Relaxed structures from a DFT study of Mo substituting for Ni at the (110) twin boundary in MnP-type NiSi

They can include metastable forms and reference structures, such as a clean host or a free molecule. Learned potentials proposed many of the starting structures, and made any amorphous part.

A periodic cell (MoNi47Si48), relaxed in r2SCAN:
96
Lattice="10.2221 0 0 0 10.034 0 0 0 11.1379" pbc="T T T"
Si 0.913 4.223 0.422
Si 0.912 7.485 0.422
Si 6.01 7.51 0.45
Si 6.013 0.837 0.467
Si 6.008 4.198 0.45
Si 0.895 0.838 0.553
Ni 2.527 2.538 1.04
Ni 7.592 2.544 1.017
Ni 2.527 9.171 1.04
Ni 7.593 9.164 1.017
Ni 2.517 5.855 1.058
Ni 7.624 5.854 1.063
Ni 5.06 2.527 1.719
Ni 10.183 2.614 1.664
Ni 5.074 5.856 1.74
Ni 10.172 5.854 1.736
Ni 10.184 9.095 1.664
Ni 5.06 9.181 1.72
Si 8.494 0.838 2.204
Si 3.481 0.838 2.289
Si 3.478 4.203 2.328
Si 8.563 4.179 2.332
Si 3.477 7.506 2.33
Si 8.563 7.529 2.332
Si 6.735 2.532 3.235
Si 1.73 2.594 3.219
Si 1.728 9.116 3.221
Si 6.736 9.175 3.236
Si 1.586 5.855 3.271
Si 6.753 5.854 3.259
Mo 0.094 0.839 3.689
Ni 5.154 0.836 3.832
Ni 5.155 4.189 3.842
Ni 5.155 7.52 3.842
Ni 0.028 4.089 3.861
Ni 0.028 7.62 3.861
Ni 2.681 0.839 4.493
Ni 7.646 0.838 4.475
Ni 2.605 4.226 4.541
Ni 7.702 4.189 4.531
Ni 2.605 7.484 4.541
Ni 7.703 7.519 4.531
Si 4.194 2.518 5.115
Si 4.217 5.855 5.122
Si 9.325 5.854 5.084
Si 4.193 9.192 5.115
Si 9.275 2.48 5.181
Si 9.275 9.23 5.179
Si 0.912 0.837 6.037
Si 6.022 0.837 6.038
Si 6.021 4.173 6.043
Si 6.022 7.536 6.043
Si 0.914 4.174 6.055
Si 0.914 7.535 6.054
Ni 2.51 2.501 6.643
Ni 2.518 5.854 6.623
Ni 7.627 5.853 6.613
Ni 2.509 9.209 6.644
Ni 7.61 2.511 6.657
Ni 7.611 9.198 6.656
Ni 5.067 2.504 7.313
Ni 5.069 5.855 7.302
Ni 10.181 5.854 7.293
Ni 5.067 9.205 7.313
Ni 10.179 2.518 7.352
Ni 10.178 9.19 7.351
Si 3.462 0.838 7.911
Si 8.587 0.837 7.912
Si 3.468 4.182 7.886
Si 8.57 4.195 7.894
Si 3.468 7.528 7.886
Si 8.569 7.514 7.893
Si 1.64 2.512 8.848
Si 6.745 2.507 8.839
Si 1.647 5.854 8.796
Si 6.75 5.854 8.808
Si 1.639 9.197 8.847
Si 6.745 9.201 8.839
Ni 0.031 0.838 9.448
Ni 5.143 0.837 9.414
Ni 0.038 4.205 9.383
Ni 5.148 4.188 9.399
Ni 0.038 7.504 9.383
Ni 5.148 7.52 9.399
Ni 2.57 0.837 10.118
Ni 7.707 0.837 10.101
Ni 2.605 4.201 10.079
Ni 7.695 4.192 10.083
Ni 2.604 7.51 10.079
Ni 7.695 7.517 10.083
Si 4.192 2.518 10.659
Si 9.31 2.539 10.665
Si 4.199 5.855 10.676
Si 9.293 5.854 10.664
Si 4.193 9.191 10.659
Si 9.31 9.17 10.665

A periodic cell (MoNi71Si72), relaxed in r2SCAN with the first 24 atoms held:
144
Lattice="5.5689 6.1081 0 -5.5689 6.1081 0 0 0 25.0817" pbc="T T T"
Ni -0.311 5.533 0.007
Ni -0.311 11.641 0.007
Si -0.963 3.313 0.412
Si -0.963 9.421 0.412
Si -1.763 7.01 0.972
Si 3.806 7.011 0.972
Ni 0.387 1.621 1.335
Ni -2.457 4.832 1.305
Ni 3.112 4.832 1.305
Ni 0.387 7.729 1.335
Si -4.619 5.471 1.932
Si 0.95 5.47 1.932
Si -1.834 2.417 23.15
Si -1.834 8.524 23.15
Ni -2.398 4.675 23.747
Ni 3.171 4.675 23.747
Ni 0.327 1.778 23.777
Ni 0.327 7.886 23.777
Si 1.022 3.957 24.109
Si 1.022 10.065 24.109
Si -3.747 6.367 24.67
Si 1.822 6.367 24.67
Ni -3.096 8.587 25.075
Ni 2.473 8.587 25.075
Si 1.892 3.08 2.238
Si 1.887 9.191 2.233
Ni -0.343 3.757 2.731
Ni -0.351 9.869 2.726
Ni -3.112 6.897 2.861
Ni 2.457 6.901 2.857
Si -0.903 1.53 3.268
Si -0.906 7.642 3.271
Si -1.849 5.162 3.625
Si 3.708 5.16 3.631
Ni -2.442 2.935 4.186
Ni -5.227 5.914 4.155
Ni 0.343 5.917 4.154
Ni -2.444 9.044 4.2
Si 0.94 9.76 4.637
Si 0.938 3.661 4.654
Si -3.714 7.334 5.083
Si 1.854 7.336 5.081
Ni -0.341 1.957 5.522
Ni -0.345 8.065 5.525
Ni -3.124 5.075 5.554
Ni 2.442 5.073 5.578
Si 4.626 5.793 6.046
Si -0.917 5.785 6.068
Si -1.866 3.356 6.447
Si -1.877 9.456 6.481
Ni 0.323 10.187 6.918
Ni 0.343 4.07 6.964
Ni -2.428 7.196 6.985
Ni 3.121 7.193 6.987
Si 0.941 1.808 7.428
Si 0.935 7.936 7.426
Si -3.746 5.501 7.825
Si 1.864 5.474 7.882
Ni -0.317 6.224 8.322
Ni 5.198 6.219 8.289
Ni 2.459 3.196 8.434
Ni 2.419 9.37 8.354
Si -0.97 4.015 8.858
Si -0.912 10.103 8.895
Si 3.684 7.656 9.239
Si -1.816 7.608 9.271
Ni 0.275 2.308 9.593
Ni -2.485 5.392 9.737
Ni 0.37 8.368 9.656
Ni 3.155 5.427 9.792
Si -4.753 6.037 10.23
Si 0.909 6.107 10.311
Si 1.831 3.772 10.625
Si 1.858 9.793 10.607
Ni -0.322 4.334 11.178
Ni 2.436 7.552 11.208
Ni -0.314 10.418 11.227
Mo -3.281 7.582 11.296
Si -0.951 2.144 11.544
Si -0.969 8.263 11.581
Si -1.723 5.834 12.045
Si 3.754 5.855 12.12
Ni -2.432 3.627 12.523
Ni 0.237 0.546 12.641
Ni 3.15 3.698 12.604
Ni 0.365 6.728 12.587
Si 0.975 2.857 13.047
Si 0.979 8.966 12.966
Si -3.711 5.312 13.451
Si 1.803 5.267 13.556
Ni -0.372 4.543 13.874
Ni 2.45 7.459 13.903
Ni -0.327 10.65 13.908
Ni -3.133 7.506 14.027
Si -0.945 6.807 14.475
Si 4.603 6.809 14.525
Si -1.881 3.089 14.802
Si -1.841 9.228 14.828
Ni 0.333 2.419 15.329
Ni 0.355 8.529 15.293
Ni -2.443 5.374 15.418
Ni 3.112 5.386 15.464
Si 0.898 4.644 15.843
Si 0.925 10.753 15.825
Si -3.736 7.089 16.24
Si 1.836 7.116 16.211
Ni 5.225 6.342 16.743
Ni -0.35 6.356 16.731
Ni 2.443 3.221 16.761
Ni 2.44 9.344 16.758
Si -0.952 2.494 17.225
Si -0.932 8.602 17.221
Si -1.852 4.932 17.647
Si 3.72 4.914 17.663
Ni 0.342 4.185 18.099
Ni 3.119 7.175 18.144
Ni 0.345 10.298 18.104
Ni -2.442 7.183 18.153
Si -4.637 6.455 18.64
Si 0.925 6.452 18.634
Si 1.856 2.783 19.024
Si 1.854 8.888 19.018
Ni -0.338 2.058 19.517
Ni -0.339 8.167 19.519
Ni -3.126 5.045 19.561
Ni 2.44 5.044 19.563
Si -0.934 4.314 20.001
Si -0.933 10.42 20.007
Si -1.839 6.741 20.445
Si 3.729 6.74 20.441
Ni -2.44 2.884 20.922
Ni -5.225 6.013 20.895
Ni 0.344 6.014 20.893
Ni -2.441 8.995 20.929
Si 0.936 2.128 21.456
Si 0.936 8.236 21.455
Si -3.693 4.598 21.815
Si 1.873 4.6 21.817
Ni -0.333 3.855 22.223
Ni -0.332 9.963 22.225
Ni -3.135 6.823 22.356
Ni 2.435 6.824 22.353
Si -0.898 6.141 22.849
Si 4.67 6.141 22.849

A periodic cell (MoNi71Si72), relaxed in r2SCAN with the first 24 atoms held:
144
Lattice="5.5689 6.1081 0 -5.5689 6.1081 0 0 0 25.0817" pbc="T T T"
Ni -0.311 5.533 0.007
Ni -0.311 11.641 0.007
Si -0.963 3.313 0.412
Si -0.963 9.421 0.412
Si -1.763 7.01 0.972
Si 3.806 7.011 0.972
Ni 0.387 1.621 1.335
Ni -2.457 4.832 1.305
Ni 3.112 4.832 1.305
Ni 0.387 7.729 1.335
Si -4.619 5.471 1.932
Si 0.95 5.47 1.932
Si -1.834 2.417 23.15
Si -1.834 8.524 23.15
Ni -2.398 4.675 23.747
Ni 3.171 4.675 23.747
Ni 0.327 1.778 23.777
Ni 0.327 7.886 23.777
Si 1.022 3.957 24.109
Si 1.022 10.065 24.109
Si -3.747 6.367 24.67
Si 1.822 6.367 24.67
Ni -3.096 8.587 25.075
Ni 2.473 8.587 25.075
Si 1.897 3.081 2.237
Si 1.891 9.193 2.232
Ni -0.336 3.762 2.73
Ni -0.339 9.872 2.733
Ni -3.105 6.904 2.861
Ni 2.463 6.905 2.853
Si -0.895 1.536 3.267
Si -0.898 7.648 3.268
Si -1.834 5.176 3.624
Si 3.734 5.179 3.627
Ni -2.423 2.95 4.181
Ni -5.205 5.936 4.156
Ni 0.362 5.935 4.152
Ni -2.422 9.063 4.195
Si 0.97 3.681 4.64
Si 0.963 9.789 4.644
Si -3.691 7.359 5.085
Si 1.87 7.358 5.073
Ni -0.305 1.972 5.521
Ni -0.327 8.095 5.518
Ni -3.098 5.107 5.562
Ni 2.476 5.104 5.569
Si -0.897 5.833 6.063
Si 4.666 5.817 6.059
Si -1.793 3.401 6.406
Si -1.826 9.507 6.475
Ni 0.39 4.12 6.923
Ni 0.36 10.216 6.942
Ni -2.413 7.24 6.984
Ni 3.159 7.232 6.967
Si 0.961 7.961 7.415
Si 0.956 1.875 7.459
Si -3.701 5.539 7.843
Si 1.895 5.533 7.869
Ni -0.285 6.269 8.318
Ni 5.247 6.275 8.311
Ni 2.505 9.38 8.26
Ni 2.474 3.284 8.381
Si -0.88 4.027 8.855
Si -0.852 10.154 8.959
Si -1.836 7.685 9.232
Si 3.687 7.649 9.251
Ni 0.322 2.3 9.706
Ni -2.353 5.476 9.701
Ni 0.374 8.373 9.65
Ni 3.154 5.412 9.805
Si -4.574 6.148 10.221
Si 0.891 6.094 10.299
Si 2.045 9.756 10.408
Si 1.843 3.734 10.635
Ni -0.378 4.364 11.22
Ni 2.395 7.523 11.197
Ni -3.15 7.6 11.168
Mo -0.007 10.428 11.512
Si -1.089 2.226 11.58
Si -1.001 8.209 11.553
Si -1.875 5.887 12.133
Si 3.728 5.862 12.119
Ni -2.655 3.656 12.508
Ni 0.257 0.716 12.579
Ni 3.079 3.615 12.589
Ni 0.27 6.584 12.553
Si 0.941 2.845 12.95
Si 0.809 8.771 13.147
Si 1.751 5.182 13.543
Si -3.942 5.259 13.463
Ni 2.416 7.367 13.845
Ni -0.432 4.488 13.887
Ni -3.138 7.393 13.854
Ni -0.507 10.674 14.071
Si -0.973 6.775 14.475
Si 4.55 6.8 14.503
Si -1.963 3.047 14.77
Si -1.951 9.132 14.836
Ni 0.299 2.364 15.289
Ni -2.508 5.316 15.353
Ni 0.294 8.459 15.39
Ni 3.044 5.344 15.461
Si 0.852 4.585 15.836
Si 0.903 10.7 15.849
Si -3.739 7.061 16.183
Si 1.804 7.054 16.231
Ni -0.395 6.307 16.721
Ni 5.188 6.297 16.716
Ni 2.383 3.172 16.776
Ni 2.405 9.281 16.765
Si -0.985 2.45 17.205
Si -1.006 8.559 17.26
Si -1.908 4.894 17.62
Si 3.677 4.876 17.661
Ni 0.296 4.154 18.085
Ni 3.091 7.134 18.149
Ni 0.31 10.258 18.096
Ni -2.492 7.139 18.166
Si -4.679 6.418 18.623
Si 0.886 6.418 18.637
Si 1.816 2.758 19.028
Si 1.829 8.855 19.027
Ni -0.368 2.029 19.505
Ni -0.366 8.141 19.53
Ni -3.155 5.019 19.552
Ni 2.413 5.022 19.567
Si -0.957 4.291 19.996
Si -0.954 10.4 20.007
Si -1.867 6.712 20.447
Si 3.706 6.719 20.442
Ni -2.458 2.869 20.925
Ni -5.245 5.998 20.891
Ni 0.322 5.995 20.894
Ni -2.463 8.975 20.926
Si 0.911 2.113 21.449
Si 0.92 8.221 21.46
Si -3.702 4.594 21.812
Si 1.863 4.59 21.818
Ni -0.341 3.851 22.222
Ni -0.339 9.957 22.223
Ni -3.147 6.821 22.36
Ni 2.427 6.818 22.358
Si -0.905 6.14 22.85
Si 4.666 6.14 22.851

A periodic cell (MoNi71Si72), relaxed in r2SCAN with the first 24 atoms held:
144
Lattice="5.5689 6.1081 0 -5.5689 6.1081 0 0 0 25.0817" pbc="T T T"
Ni -0.311 5.533 0.007
Ni -0.311 11.641 0.007
Si -0.963 3.313 0.412
Si -0.963 9.421 0.412
Si -1.763 7.01 0.972
Si 3.806 7.011 0.972
Ni 0.387 1.621 1.335
Ni -2.457 4.832 1.305
Ni 3.112 4.832 1.305
Ni 0.387 7.729 1.335
Si -4.619 5.471 1.932
Si 0.95 5.47 1.932
Si -1.834 2.417 23.15
Si -1.834 8.524 23.15
Ni -2.398 4.675 23.747
Ni 3.171 4.675 23.747
Ni 0.327 1.778 23.777
Ni 0.327 7.886 23.777
Si 1.022 3.957 24.109
Si 1.022 10.065 24.109
Si -3.747 6.367 24.67
Si 1.822 6.367 24.67
Ni -3.096 8.587 25.075
Ni 2.473 8.587 25.075
Si 1.891 3.081 2.237
Si 1.893 9.187 2.236
Ni -0.343 3.756 2.731
Ni -0.348 9.868 2.722
Ni -3.111 6.894 2.862
Ni 2.46 6.896 2.866
Si -0.9 1.529 3.275
Si -0.901 7.635 3.267
Si -1.848 5.161 3.631
Si 3.713 5.159 3.634
Ni -2.437 2.933 4.194
Ni -5.227 5.914 4.161
Ni 0.348 5.915 4.162
Ni -2.44 9.04 4.189
Si 0.954 9.758 4.622
Si 0.938 3.656 4.657
Si -3.712 7.337 5.086
Si 1.872 7.326 5.106
Ni -0.346 1.958 5.54
Ni -0.33 8.061 5.514
Ni -3.12 5.081 5.566
Ni 2.44 5.077 5.58
Si -0.93 5.802 6.065
Si 4.637 5.795 6.065
Si -1.841 9.473 6.434
Si -1.879 3.346 6.459
Ni 0.366 10.185 6.886
Ni 0.315 4.083 6.953
Ni -2.424 7.218 6.993
Ni 3.105 7.157 7.051
Si 0.953 1.842 7.434
Si 0.907 7.924 7.452
Si -3.736 5.527 7.859
Si 1.812 5.47 7.926
Ni -0.371 6.211 8.338
Ni 5.264 6.263 8.278
Ni 2.479 3.222 8.355
Ni 2.401 9.384 8.355
Si -0.835 10.024 8.822
Si -0.959 4.014 8.902
Si -1.891 7.607 9.278
Si 3.663 7.731 9.252
Ni 0.288 2.263 9.664
Ni 0.338 8.313 9.702
Ni -2.49 5.401 9.798
Mo 3.298 5.415 9.94
Si -4.791 6.06 10.316
Si 0.903 6.059 10.319
Si 1.764 3.654 10.586
Si 1.837 9.791 10.621
Ni -0.383 4.319 11.235
Ni -3.217 7.515 11.197
Ni 2.369 7.612 11.295
Ni -0.242 10.375 11.374
Si -1.032 2.131 11.59
Si -1.064 8.251 11.567
Si -1.851 5.847 12.12
Si 3.793 5.909 12.326
Ni 3.082 3.699 12.48
Ni 0.341 0.622 12.622
Ni -2.464 3.633 12.564
Ni 0.272 6.689 12.552
Si 0.947 8.918 12.942
Si 0.969 2.837 12.958
Si -3.791 5.218 13.538
Si 1.728 5.234 13.542
Ni -0.399 4.509 13.887
Ni -3.11 7.422 13.866
Ni 2.451 7.407 13.889
Ni -0.386 10.646 13.926
Si -0.96 6.781 14.48
Si 4.617 6.791 14.531
Si -1.896 3.06 14.808
Si -1.897 9.173 14.767
Ni 0.35 2.38 15.284
Ni 0.342 8.487 15.285
Ni -2.45 5.346 15.434
Ni 3.106 5.345 15.432
Si 0.895 4.604 15.83
Si 0.916 10.711 15.841
Si -3.716 7.078 16.19
Si 1.84 7.08 16.198
Ni 2.44 3.193 16.741
Ni -0.348 6.329 16.721
Ni 5.224 6.318 16.731
Ni 2.441 9.301 16.765
Si -0.94 2.468 17.211
Si -0.942 8.581 17.203
Si 3.709 4.893 17.649
Si -1.853 4.902 17.65
Ni 0.342 4.17 18.088
Ni -2.447 7.161 18.135
Ni 3.12 7.153 18.136
Ni 0.341 10.275 18.093
Si -4.641 6.439 18.63
Si 0.924 6.437 18.627
Si 1.859 2.768 19.012
Si 1.857 8.871 19.021
Ni -0.337 2.046 19.509
Ni -0.339 8.154 19.508
Ni -3.126 5.035 19.557
Ni 2.44 5.036 19.56
Si -0.929 4.303 19.999
Si -0.931 10.411 19.999
Si -1.841 6.732 20.436
Si 3.728 6.733 20.436
Ni -2.439 2.879 20.924
Ni -5.225 6.006 20.889
Ni 0.344 6.007 20.892
Ni -2.44 8.987 20.92
Si 0.935 2.122 21.45
Si 0.934 8.231 21.45
Si -3.693 4.595 21.813
Si 1.876 4.594 21.814
Ni -0.331 3.851 22.221
Ni -0.331 9.96 22.221
Ni -3.134 6.82 22.351
Ni 2.436 6.82 22.351
Si -0.898 6.14 22.847
Si 4.672 6.139 22.847

A periodic cell (MoNi71Si72), relaxed in r2SCAN with the first 24 atoms held:
144
Lattice="5.5689 6.1081 0 -5.5689 6.1081 0 0 0 25.0817" pbc="T T T"
Ni -0.311 5.533 0.007
Ni -0.311 11.641 0.007
Si -0.963 3.313 0.412
Si -0.963 9.421 0.412
Si -1.763 7.01 0.972
Si 3.806 7.011 0.972
Ni 0.387 1.621 1.335
Ni -2.457 4.832 1.305
Ni 3.112 4.832 1.305
Ni 0.387 7.729 1.335
Si -4.619 5.471 1.932
Si 0.95 5.47 1.932
Si -1.834 2.417 23.15
Si -1.834 8.524 23.15
Ni -2.398 4.675 23.747
Ni 3.171 4.675 23.747
Ni 0.327 1.778 23.777
Ni 0.327 7.886 23.777
Si 1.022 3.957 24.109
Si 1.022 10.065 24.109
Si -3.747 6.367 24.67
Si 1.822 6.367 24.67
Ni -3.096 8.587 25.075
Ni 2.473 8.587 25.075
Si 1.888 3.083 2.239
Si 1.893 9.189 2.24
Ni -0.345 3.759 2.735
Ni -0.348 9.869 2.73
Ni -3.113 6.901 2.862
Ni 2.458 6.898 2.865
Si -0.903 1.533 3.276
Si -0.906 7.641 3.271
Si -1.848 5.166 3.629
Si 3.718 5.166 3.64
Ni -2.441 2.939 4.2
Ni -5.224 5.916 4.162
Ni 0.345 5.919 4.16
Ni -2.447 9.048 4.195
Si 0.945 9.77 4.646
Si 0.932 3.665 4.666
Si -3.716 7.341 5.092
Si 1.854 7.34 5.094
Ni -0.346 1.962 5.54
Ni -0.343 8.071 5.522
Ni -3.112 5.081 5.563
Ni 2.442 5.084 5.579
Si -0.915 5.788 6.076
Si 4.641 5.808 6.08
Si -1.87 3.357 6.473
Si -1.846 9.479 6.45
Ni 0.353 10.201 6.936
Ni 0.324 4.064 6.995
Ni -2.432 7.198 6.985
Ni 3.106 7.197 7.016
Si 0.945 1.824 7.441
Si 0.898 7.937 7.453
Si -3.692 5.493 7.861
Si 1.816 5.516 7.874
Ni 2.486 3.293 8.346
Ni 5.264 6.179 8.325
Ni -0.379 6.223 8.351
Ni 2.421 9.345 8.372
Si -0.926 10.103 8.882
Si -0.927 3.966 8.954
Si -1.96 7.626 9.287
Si 3.715 7.669 9.277
Ni 3.159 5.482 9.746
Ni 0.292 8.353 9.682
Ni -2.44 5.362 9.805
Mo 0.499 2.157 9.887
Si -4.647 5.9 10.334
Si 0.867 6.085 10.29
Si 1.851 9.732 10.618
Si 2.012 3.813 10.662
Ni 2.333 7.515 11.235
Ni -0.268 4.348 11.301
Ni -3.065 7.407 11.325
Ni -0.342 10.358 11.259
Si -1.166 2.169 11.632
Si -1.002 8.196 11.598
Si 3.73 5.803 12.087
Si -1.77 5.781 12.174
Ni 0.288 0.61 12.462
Ni -2.522 3.624 12.598
Ni 3.148 3.613 12.613
Ni 0.34 6.654 12.578
Si 0.986 2.802 12.818
Si 0.922 8.894 13.002
Si 1.776 5.189 13.521
Si -3.829 5.262 13.5
Ni -0.38 4.484 13.884
Ni -3.109 7.428 13.877
Ni 2.452 7.397 13.877
Ni -0.385 10.624 13.891
Si 4.635 6.771 14.443
Si -0.927 6.76 14.491
Si -1.884 3.034 14.804
Si -1.865 9.144 14.83
Ni 0.343 2.364 15.269
Ni 0.35 8.47 15.319
Ni -2.452 5.339 15.395
Ni 3.124 5.332 15.39
Si 0.907 4.588 15.819
Si 0.916 10.702 15.813
Si -3.715 7.071 16.177
Si 1.862 7.055 16.193
Ni -0.337 6.309 16.72
Ni 5.23 6.311 16.698
Ni 2.436 3.184 16.753
Ni 2.445 9.293 16.75
Si -0.932 2.455 17.197
Si -0.946 8.565 17.22
Si -1.854 4.89 17.63
Si 3.714 4.896 17.629
Ni 0.344 4.156 18.082
Ni -2.45 7.142 18.133
Ni 3.13 7.147 18.132
Ni 0.344 10.267 18.079
Si -4.645 6.428 18.612
Si 0.932 6.428 18.627
Si 1.86 2.756 19.014
Si 1.862 8.864 19.012
Ni -0.336 2.038 19.504
Ni -3.125 5.026 19.545
Ni -0.336 8.144 19.506
Ni 2.447 5.025 19.551
Si -0.927 4.295 19.992
Si -0.925 10.402 19.991
Si -1.842 6.722 20.433
Si 3.728 6.726 20.432
Ni -2.438 2.876 20.92
Ni -5.224 6.002 20.882
Ni 0.345 6.001 20.887
Ni -2.438 8.981 20.919
Si 0.934 2.118 21.448
Si 0.935 8.226 21.449
Si -3.691 4.593 21.808
Si 1.879 4.591 21.809
Ni -0.328 3.849 22.219
Ni -0.329 9.957 22.219
Ni -3.132 6.818 22.349
Ni 2.438 6.817 22.349
Si -0.896 6.138 22.845
Si 4.675 6.137 22.843

A periodic cell (MoNi71Si72), relaxed in r2SCAN with the first 24 atoms held:
144
Lattice="5.5689 6.1081 0 -5.5689 6.1081 0 0 0 25.0817" pbc="T T T"
Ni -0.311 5.533 0.007
Ni -0.311 11.641 0.007
Si -0.963 3.313 0.412
Si -0.963 9.421 0.412
Si -1.763 7.01 0.972
Si 3.806 7.011 0.972
Ni 0.387 1.621 1.335
Ni -2.457 4.832 1.305
Ni 3.112 4.832 1.305
Ni 0.387 7.729 1.335
Si -4.619 5.471 1.932
Si 0.95 5.47 1.932
Si -1.834 2.417 23.15
Si -1.834 8.524 23.15
Ni -2.398 4.675 23.747
Ni 3.171 4.675 23.747
Ni 0.327 1.778 23.777
Ni 0.327 7.886 23.777
Si 1.022 3.957 24.109
Si 1.022 10.065 24.109
Si -3.747 6.367 24.67
Si 1.822 6.367 24.67
Ni -3.096 8.587 25.075
Ni 2.473 8.587 25.075
Si 1.889 3.085 2.236
Si 1.888 9.193 2.233
Ni -0.344 3.762 2.73
Ni -0.346 9.871 2.731
Ni -3.112 6.903 2.857
Ni 2.457 6.903 2.855
Si -0.905 1.536 3.267
Si -0.904 7.645 3.267
Si -1.847 5.172 3.627
Si 3.718 5.171 3.632
Ni -2.438 2.948 4.187
Ni -5.225 5.924 4.158
Ni 0.351 5.926 4.153
Ni -2.439 9.055 4.189
Si 0.948 3.675 4.648
Si 0.946 9.78 4.645
Si 1.865 7.346 5.072
Si -3.719 7.35 5.073
Ni -0.338 1.973 5.521
Ni -0.338 8.082 5.516
Ni -3.118 5.09 5.567
Ni 2.455 5.091 5.578
Si -0.919 5.803 6.05
Si 4.653 5.808 6.071
Si -1.848 3.378 6.449
Si -1.857 9.483 6.456
Ni 0.35 4.097 6.946
Ni -2.438 7.211 6.959
Ni 3.141 7.215 6.983
Ni 0.34 10.198 6.953
Si 0.932 1.839 7.435
Si 0.964 7.936 7.393
Si -3.721 5.519 7.867
Si 1.875 5.508 7.899
Ni -0.319 6.238 8.291
Ni 5.229 6.246 8.336
Ni 2.437 3.264 8.363
Ni 2.456 9.372 8.351
Si -0.936 4.026 8.875
Si -0.942 10.136 8.893
Si -1.86 7.647 9.176
Si 3.686 7.638 9.257
Ni 0.38 8.401 9.565
Ni 0.321 2.297 9.655
Ni -2.423 5.447 9.77
Ni 3.126 5.402 9.86
Si -4.642 6.141 10.287
Si 0.891 6.127 10.281
Si 1.781 3.72 10.638
Si 1.841 9.848 10.588
Ni -3.108 7.569 11.133
Ni -0.384 4.391 11.19
Ni 2.404 7.597 11.182
Ni -0.27 10.516 11.151
Si -0.919 8.235 11.386
Si -1.002 2.215 11.567
Si -1.849 5.89 12.113
Si 3.802 5.978 12.145
Ni -2.51 3.659 12.529
Ni 0.292 6.715 12.515
Ni 0.347 0.655 12.565
Mo 3.235 3.648 12.634
Si 0.943 2.841 13.043
Si 0.861 8.976 12.985
Si 1.683 5.277 13.433
Si -3.767 5.266 13.56
Ni -0.447 4.535 13.892
Ni -3.083 7.415 13.921
Ni 2.41 7.474 13.863
Ni -0.293 10.688 14.008
Si -0.912 6.785 14.479
Si 4.6 6.818 14.468
Si -1.924 3.085 14.799
Si -1.834 9.138 14.942
Ni 0.313 2.386 15.326
Ni 3.078 5.293 15.271
Ni 0.362 8.49 15.351
Ni -2.424 5.386 15.455
Si 0.875 4.608 15.821
Si 0.97 10.737 15.878
Si 1.879 7.042 16.182
Si -3.724 7.094 16.216
Ni -0.338 6.33 16.742
Ni 5.209 6.317 16.7
Ni 2.408 3.206 16.798
Ni 2.445 9.29 16.776
Si -0.953 2.466 17.233
Si -0.955 8.576 17.255
Si 3.691 4.922 17.6
Si -1.855 4.903 17.66
Ni 0.333 4.169 18.102
Ni 0.333 10.275 18.102
Ni -2.458 7.153 18.169
Ni 3.119 7.156 18.157
Si -4.661 6.434 18.622
Si 0.933 6.44 18.627
Si 1.838 2.758 19.039
Si 1.851 8.876 19.029
Ni -0.348 2.045 19.526
Ni 2.441 5.026 19.543
Ni -0.342 8.147 19.52
Ni -3.137 5.033 19.567
Si -0.939 4.301 20.006
Si -0.94 10.407 19.999
Si -1.845 6.724 20.449
Si 3.718 6.724 20.443
Ni -2.446 2.879 20.93
Ni -5.234 6.004 20.888
Ni 0.343 6.002 20.887
Ni -2.443 8.984 20.927
Si 0.93 2.119 21.461
Si 0.929 8.229 21.459
Si -3.7 4.596 21.817
Si 1.876 4.595 21.811
Ni -0.332 3.852 22.225
Ni -0.335 9.961 22.226
Ni -3.136 6.819 22.357
Ni 2.432 6.82 22.356
Si -0.896 6.138 22.848
Si 4.669 6.14 22.846
